Relaxed structures: BaCu4P2

In BaCu4P2, one Cu atom in 16 (6-fold site) was replaced by Zn, Cd or Pb. All runs used one cell of 28 atoms, in which the atoms and the lattice relaxed.

BaCu4P2 (R-3m), relaxed in HSE06:
{"group": "R-3m", "cell": {"a": 4.114, "c": 24.256}, "sites": [["Ba", "3a", 0, 0, 0], ["Cu", "6c", 0, 0, 0.1441], ["Cu", "6c", 0, 0, 0.4379], ["P", "6c", 0, 0, 0.2413]]}

BaCu4P2 (R-3m), relaxed in HSE03:
{"group": "R-3m", "cell": {"a": 4.114, "c": 24.286}, "sites": [["Ba", "3a", 0, 0, 0], ["Cu", "6c", 0, 0, 0.1442], ["Cu", "6c", 0, 0, 0.4379], ["P", "6c", 0, 0, 0.2413]]}

Zn substituting for Cu (6-fold site) in BaCu4P2 (R-3m), 1 in 16, relaxed in r2SCAN:
{"group": "R3m", "cell": {"a": 8.135, "c": 24.508}, "sites": [["Ba", "3a", 0, 0, 0.4986], ["Ba", "9b", 0.1673, 0.3346, 0.833], ["Cu", "3a", 0, 0, 0.0619], ["Cu", "3a", 0, 0, 0.3581], ["Cu", "3a", 0, 0, 0.6473], ["Cu", "9b", 0.1675, 0.3351, 0.2717], ["Cu", "9b", 0.1685, 0.337, 0.3936], ["Cu", "9b", 0.1699, 0.3398, 0.6862], ["Cu", "9b", 0.1739, 0.3477, 0.9798], ["P", "3a", 0, 0, 0.2604], ["P", "3a", 0, 0, 0.7414], ["P", "9b", 0.0006, 0.5003, 0.7406], ["P", "9b", 0.0062, 0.5031, 0.2579], ["Zn", "3a", 0, 0, 0.944]]}

Zn substituting for Cu (6-fold site) in BaCu4P2 (R-3m), 1 in 16, relaxed in PBEsol:
{"group": "R3m", "cell": {"a": 8.065, "c": 24.16}, "sites": [["Ba", "3a", 0, 0, 0.9987], ["Ba", "9b", 0.1671, 0.3342, 0.3332], ["Cu", "3a", 0, 0, 0.1461], ["Cu", "3a", 0, 0, 0.5625], ["Cu", "3a", 0, 0, 0.8577], ["Cu", "9b", 0.167, 0.334, 0.7716], ["Cu", "9b", 0.168, 0.3361, 0.8938], ["Cu", "9b", 0.169, 0.338, 0.1872], ["Cu", "9b", 0.1722, 0.3443, 0.4791], ["P", "3a", 0, 0, 0.2416], ["P", "3a", 0, 0, 0.7595], ["P", "9b", 0.0005, 0.5002, 0.2411], ["P", "9b", 0.0071, 0.5035, 0.7575], ["Zn", "3a", 0, 0, 0.4432]]}

Zn substituting for Cu (6-fold site) in BaCu4P2 (R-3m), 1 in 16, relaxed in r2SCAN+SOC:
{"group": "R3m", "cell": {"a": 8.135, "c": 24.502}, "sites": [["Ba", "3a", 0, 0, 0.5014], ["Ba", "9b", 0.0013, 0.5007, 0.5003], ["Cu", "3a", 0, 0, 0.3527], ["Cu", "3a", 0, 0, 0.6419], ["Cu", "3a", 0, 0, 0.938], ["Cu", "9b", 0.0018, 0.5009, 0.0616], ["Cu", "9b", 0.0037, 0.5019, 0.9398], ["Cu", "9b", 0.0066, 0.5033, 0.6471], ["Cu", "9b", 0.0145, 0.5073, 0.3536], ["P", "3a", 0, 0, 0.2585], ["P", "3a", 0, 0, 0.7396], ["P", "9b", 0.167, 0.3339, 0.5927], ["P", "9b", 0.1697, 0.3395, 0.0755], ["Zn", "3a", 0, 0, 0.0559]]}

Zn substituting for Cu (6-fold site) in BaCu4P2 (R-3m), 1 in 16, relaxed in HSE06:
{"group": "R3m", "cell": {"a": 8.236, "c": 24.373}, "sites": [["Ba", "3a", 0, 0, 0.4984], ["Ba", "9b", 0.1675, 0.3349, 0.8323], ["Cu", "3a", 0, 0, 0.0636], ["Cu", "3a", 0, 0, 0.3581], ["Cu", "3a", 0, 0, 0.6463], ["Cu", "9b", 0.1671, 0.3341, 0.2703], ["Cu", "9b", 0.168, 0.336, 0.3954], ["Cu", "9b", 0.169, 0.3381, 0.6877], ["Cu", "9b", 0.1731, 0.3462, 0.9791], ["P", "3a", 0, 0, 0.2593], ["P", "3a", 0, 0, 0.7421], ["P", "9b", 0.0005, 0.5003, 0.7415], ["P", "9b", 0.0045, 0.5022, 0.2576], ["Zn", "3a", 0, 0, 0.9408]]}

Cd substituting for Cu (6-fold site) in BaCu4P2 (R-3m), 1 in 16, relaxed in r2SCAN:
{"group": "R3m", "cell": {"a": 8.218, "c": 24.532}, "sites": [["Ba", "3a", 0, 0, 0.4978], ["Ba", "9b", 0.1676, 0.3352, 0.8327], ["Cd", "3a", 0, 0, 0.9464], ["Cu", "3a", 0, 0, 0.0638], ["Cu", "3a", 0, 0, 0.3662], ["Cu", "3a", 0, 0, 0.6481], ["Cu", "9b", 0.1689, 0.3377, 0.2709], ["Cu", "9b", 0.1709, 0.3417, 0.3922], ["Cu", "9b", 0.1723, 0.3446, 0.6839], ["Cu", "9b", 0.1858, 0.3717, 0.9816], ["P", "3a", 0, 0, 0.2618], ["P", "3a", 0, 0, 0.7422], ["P", "9b", 0.0026, 0.5013, 0.7407], ["P", "9b", 0.0208, 0.5104, 0.2558]]}

Cd substituting for Cu (6-fold site) in BaCu4P2 (R-3m), 1 in 16, relaxed in PBEsol:
{"group": "R3m", "cell": {"a": 8.14, "c": 24.178}, "sites": [["Ba", "3a", 0, 0, 0.9976], ["Ba", "9b", 0.1675, 0.3349, 0.3329], ["Cd", "3a", 0, 0, 0.4456], ["Cu", "3a", 0, 0, 0.1468], ["Cu", "3a", 0, 0, 0.5645], ["Cu", "3a", 0, 0, 0.8644], ["Cu", "9b", 0.168, 0.3359, 0.7708], ["Cu", "9b", 0.1702, 0.3403, 0.8926], ["Cu", "9b", 0.1714, 0.3428, 0.1851], ["Cu", "9b", 0.1826, 0.3652, 0.4808], ["P", "3a", 0, 0, 0.2423], ["P", "3a", 0, 0, 0.7613], ["P", "9b", 0.002, 0.501, 0.2414], ["P", "9b", 0.0215, 0.5108, 0.7556]]}

Cd substituting for Cu (6-fold site) in BaCu4P2 (R-3m), 1 in 16, relaxed in r2SCAN+SOC:
{"group": "R3m", "cell": {"a": 8.218, "c": 24.528}, "sites": [["Ba", "3a", 0, 0, 0.4978], ["Ba", "9b", 0.1676, 0.3352, 0.8327], ["Cd", "3a", 0, 0, 0.9465], ["Cu", "3a", 0, 0, 0.0638], ["Cu", "3a", 0, 0, 0.3662], ["Cu", "3a", 0, 0, 0.6481], ["Cu", "9b", 0.1689, 0.3378, 0.2709], ["Cu", "9b", 0.1709, 0.3417, 0.3922], ["Cu", "9b", 0.1723, 0.3445, 0.6839], ["Cu", "9b", 0.1858, 0.3717, 0.9816], ["P", "3a", 0, 0, 0.2618], ["P", "3a", 0, 0, 0.7422], ["P", "9b", 0.0026, 0.5013, 0.7407], ["P", "9b", 0.0207, 0.5104, 0.2558]]}

Cd substituting for Cu (6-fold site) in BaCu4P2 (R-3m), 1 in 16, relaxed in HSE06:
{"group": "R3m", "cell": {"a": 8.313, "c": 24.382}, "sites": [["Ba", "3a", 0, 0, 0.0022], ["Ba", "9b", 0.0017, 0.5009, 0.0011], ["Cd", "3a", 0, 0, 0.5554], ["Cu", "3a", 0, 0, 0.1358], ["Cu", "3a", 0, 0, 0.4348], ["Cu", "3a", 0, 0, 0.8532], ["Cu", "9b", 0.0035, 0.5017, 0.5641], ["Cu", "9b", 0.0067, 0.5034, 0.4389], ["Cu", "9b", 0.009, 0.5045, 0.1475], ["Cu", "9b", 0.0337, 0.5168, 0.8529], ["P", "3a", 0, 0, 0.2393], ["P", "3a", 0, 0, 0.7572], ["P", "9b", 0.1677, 0.3355, 0.0919], ["P", "9b", 0.1757, 0.3513, 0.5776]]}

Pb substituting for Cu (6-fold site) in BaCu4P2 (R-3m), 1 in 16, relaxed in r2SCAN:
{"group": "R3m", "cell": {"a": 8.294, "c": 24.789}, "sites": [["Ba", "3a", 0, 0, 0.0014], ["Ba", "9b", 0.0005, 0.5002, 0.0019], ["Cu", "3a", 0, 0, 0.1186], ["Cu", "3a", 0, 0, 0.4387], ["Cu", "3a", 0, 0, 0.8529], ["Cu", "9b", 0.0029, 0.5015, 0.151], ["Cu", "9b", 0.0045, 0.5023, 0.5635], ["Cu", "9b", 0.0108, 0.5054, 0.4431], ["Cu", "9b", 0.0774, 0.5387, 0.848], ["P", "3a", 0, 0, 0.243], ["P", "3a", 0, 0, 0.7586], ["P", "9b", 0.1688, 0.3377, 0.0923], ["P", "9b", 0.1841, 0.3682, 0.579], ["Pb", "3a", 0, 0, 0.5505]]}

Pb substituting for Cu (6-fold site) in BaCu4P2 (R-3m), 1 in 16, relaxed in PBEsol:
{"group": "R3m", "cell": {"a": 8.21, "c": 24.243}, "sites": [["Ba", "3a", 0, 0, 0.5051], ["Ba", "9b", 0.0028, 0.5014, 0.5011], ["Cu", "3a", 0, 0, 0.3527], ["Cu", "3a", 0, 0, 0.6334], ["Cu", "3a", 0, 0, 0.9396], ["Cu", "9b", 0.0055, 0.5028, 0.6493], ["Cu", "9b", 0.0078, 0.5039, 0.9411], ["Cu", "9b", 0.0385, 0.5192, 0.3498], ["Cu", "9b", 0.1675, 0.335, 0.395], ["P", "3a", 0, 0, 0.2566], ["P", "3a", 0, 0, 0.7389], ["P", "9b", 0.1682, 0.3364, 0.5906], ["P", "9b", 0.1883, 0.3765, 0.078], ["Pb", "3a", 0, 0, 0.059]]}

Pb substituting for Cu (6-fold site) in BaCu4P2 (R-3m), 1 in 16, relaxed in r2SCAN+SOC:
{"group": "R3m", "cell": {"a": 8.292, "c": 24.764}, "sites": [["Ba", "3a", 0, 0, 0.5018], ["Ba", "9b", 0.0005, 0.5003, 0.5018], ["Cu", "3a", 0, 0, 0.3526], ["Cu", "3a", 0, 0, 0.6197], ["Cu", "3a", 0, 0, 0.9395], ["Cu", "9b", 0.0039, 0.5019, 0.0634], ["Cu", "9b", 0.0044, 0.5022, 0.651], ["Cu", "9b", 0.0109, 0.5055, 0.943], ["Cu", "9b", 0.0742, 0.5371, 0.3479], ["P", "3a", 0, 0, 0.2582], ["P", "3a", 0, 0, 0.7426], ["P", "9b", 0.1689, 0.3377, 0.592], ["P", "9b", 0.1848, 0.3695, 0.0787], ["Pb", "3a", 0, 0, 0.0519]]}

Pb substituting for Cu (6-fold site) in BaCu4P2 (R-3m), 1 in 16, relaxed in HSE06:
{"group": "R3m", "cell": {"a": 8.383, "c": 24.616}, "sites": [["Ba", "3a", 0, 0, 0.4974], ["Ba", "9b", 0.167, 0.3339, 0.8313], ["Cu", "3a", 0, 0, 0.063], ["Cu", "3a", 0, 0, 0.3755], ["Cu", "3a", 0, 0, 0.645], ["Cu", "9b", 0.0015, 0.5007, 0.3511], ["Cu", "9b", 0.1686, 0.3372, 0.2676], ["Cu", "9b", 0.1708, 0.3415, 0.3936], ["Cu", "9b", 0.1986, 0.3972, 0.9837], ["P", "3a", 0, 0, 0.2582], ["P", "3a", 0, 0, 0.7414], ["P", "9b", 0.0026, 0.5013, 0.742], ["P", "9b", 0.0304, 0.5152, 0.2535], ["Pb", "3a", 0, 0, 0.9509]]}

Pb substituting for Cu (6-fold site) in BaCu4P2 (R-3m), 1 in 16, relaxed in HSE03:
{"group": "R3m", "cell": {"a": 8.387, "c": 24.639}, "sites": [["Ba", "3a", 0, 0, 0.5026], ["Ba", "9b", 0.0006, 0.5003, 0.5021], ["Cu", "3a", 0, 0, 0.3548], ["Cu", "3a", 0, 0, 0.624], ["Cu", "3a", 0, 0, 0.937], ["Cu", "9b", 0.0038, 0.5019, 0.0657], ["Cu", "9b", 0.0086, 0.5043, 0.9399], ["Cu", "9b", 0.0644, 0.5322, 0.3495], ["Cu", "9b", 0.1669, 0.3339, 0.9824], ["P", "3a", 0, 0, 0.2585], ["P", "3a", 0, 0, 0.7418], ["P", "9b", 0.1681, 0.3362, 0.5913], ["P", "9b", 0.1822, 0.3643, 0.0798], ["Pb", "3a", 0, 0, 0.0494]]}
